Relaxed structures: Au3In2 with Pd on 5 of 12 Au sites

The cell and atoms relaxed within their starting symmetry. The learned potential PET-MAD chose the sites of any additives.

The crystal (Au7In8Pd5), relaxed in r2SCAN:
20
Lattice="7.5052 0.1922 -0.3043 -1.404 6.9284 -0.0978 -3.3878 -3.7494 7.8942" pbc="T T T"
Au 3.005 3.567 -0.19
Au -1.365 6.887 -0.084
Au 5.392 4.681 0.932
Pd 2.316 1.176 1.078
In 2.92 6.307 1.094
In 0.033 2.776 1.245
In 4.377 2.451 2.316
Pd 2.104 4.058 2.445
In 1.484 -1.057 2.508
Au -0.962 0.548 2.644
Au 5.792 -1.672 3.645
Au 1.449 1.665 3.715
Pd 3.667 2.914 4.905
In 1.287 4.504 5.008
Pd 0.584 -0.645 5.076
In -1.846 0.867 5.296
In 2.814 0.568 6.133
Au 0.398 2.193 6.322
In -0.276 -2.898 6.376
Pd -2.649 -1.431 6.562
